Relaxed structures: R-3m As(0001) on Fm-3m Cu(111)

4 cells of As(0001) on 9 of Cu(111), with [11-20] along [10-1]; the film is strained by +0.5% and +0.5% in the plane and −0.9% along its normal. The learned potential PET-MAD placed the film on the substrate, for up to three pairs of terminations. DFT then relaxed up to 6 Å on each side of the interface, with the rest of the substrate held and the rest of the film rigid, and the same atoms of each slab alone.

The interface (As32Cu54), relaxed in r2SCAN+rVV10:
86
Lattice="7.5718 0 0 -3.7859 6.5574 0 0 0 38.4" pbc="T T F"
Cu 1.262 0.724 7.154
Cu 3.786 0.724 7.154
Cu 6.31 0.724 7.154
Cu 0.001 2.909 7.154
Cu 2.524 2.909 7.154
Cu 5.048 2.909 7.154
Cu -1.261 5.095 7.154
Cu 1.262 5.095 7.154
Cu 3.786 5.095 7.154
Cu 0 1.452 9.182
Cu 2.524 1.452 9.182
Cu 5.048 1.452 9.182
Cu -1.262 3.638 9.182
Cu 1.262 3.638 9.182
Cu 3.786 3.638 9.182
Cu -2.524 5.824 9.182
Cu 0 5.824 9.182
Cu 2.524 5.824 9.182
Cu 0.005 0.002 11.214
Cu 2.529 0.002 11.214
Cu 5.053 0.002 11.214
Cu -1.257 2.188 11.214
Cu 1.267 2.188 11.214
Cu 3.791 2.188 11.214
Cu -2.519 4.374 11.214
Cu 0.005 4.374 11.214
Cu 2.529 4.374 11.214
Cu 1.265 0.727 13.271
Cu 3.793 0.731 13.263
Cu 6.319 0.728 13.273
Cu 0.005 2.91 13.262
Cu 2.531 2.914 13.267
Cu 5.053 2.913 13.267
Cu -1.259 5.102 13.257
Cu 1.273 5.103 13.258
Cu 3.792 5.103 13.272
Cu 0.006 1.459 15.339
Cu 2.529 1.456 15.315
Cu 5.051 1.456 15.315
Cu -1.256 3.646 15.298
Cu 1.265 3.646 15.298
Cu 3.79 3.643 15.318
Cu -2.516 5.824 15.335
Cu 0.004 5.827 15.289
Cu 2.525 5.823 15.335
Cu 0.002 4.379 17.327
Cu 2.533 0.006 17.356
Cu 5.045 0.006 17.355
Cu 1.274 2.19 17.358
Cu 3.79 2.188 17.356
Cu 6.306 2.19 17.355
Cu 2.53 4.358 17.371
Cu 5.049 4.358 17.37
Cu -3.783 6.553 17.371
As 1.918 3.132 19.546
As 5.688 3.13 19.546
As 0.017 6.416 19.527
As 3.804 6.416 19.706
As 3.805 2.035 20.85
As 0.017 2.062 20.94
As -1.857 5.306 20.92
As 1.893 5.307 20.919
As 1.897 0.947 23.105
As 5.696 0.95 23.105
As 0.012 4.227 23.135
As 3.796 4.237 23.098
As 1.906 3.135 24.388
As 5.691 3.135 24.388
As 0.013 6.414 24.388
As 3.798 6.414 24.388
As 0.013 2.042 26.655
As 3.799 2.042 26.655
As -1.88 5.321 26.655
As 1.906 5.321 26.655
As 1.906 0.949 27.926
As 5.692 0.949 27.926
As 0.013 4.228 27.926
As 3.799 4.228 27.926
As 1.909 3.139 30.188
As 5.695 3.139 30.188
As 0.016 6.417 30.188
As 3.802 6.417 30.188
As 0.017 2.045 31.473
As 3.803 2.045 31.473
As -1.876 5.324 31.473
As 1.91 5.324 31.473

The strained slab of R-3m As(0001) alone (As32), relaxed in r2SCAN+rVV10:
32
Lattice="7.5718 0 0 -3.7859 6.5574 0 0 0 25.6" pbc="T T F"
As 1.919 3.112 6.85
As 5.705 3.112 6.851
As 0.026 6.39 6.853
As 3.812 6.39 6.852
As 0.028 2.021 8.137
As 3.811 2.022 8.138
As -1.866 5.301 8.137
As 1.919 5.3 8.137
As 1.919 0.918 10.394
As 5.703 0.919 10.393
As 0.025 4.197 10.395
As 3.811 4.196 10.393
As 1.918 3.106 11.665
As 5.704 3.106 11.665
As 0.025 6.385 11.665
As 3.811 6.385 11.665
As 0.025 2.013 13.932
As 3.811 2.013 13.932
As -1.868 5.292 13.932
As 1.918 5.292 13.932
As 1.918 0.92 15.204
As 5.704 0.92 15.204
As 0.025 4.199 15.204
As 3.811 4.199 15.204
As 1.922 3.11 17.465
As 5.707 3.11 17.465
As 0.029 6.388 17.465
As 3.814 6.388 17.465
As 0.029 2.017 18.75
As 3.815 2.017 18.75
As -1.864 5.295 18.75
As 1.922 5.295 18.75
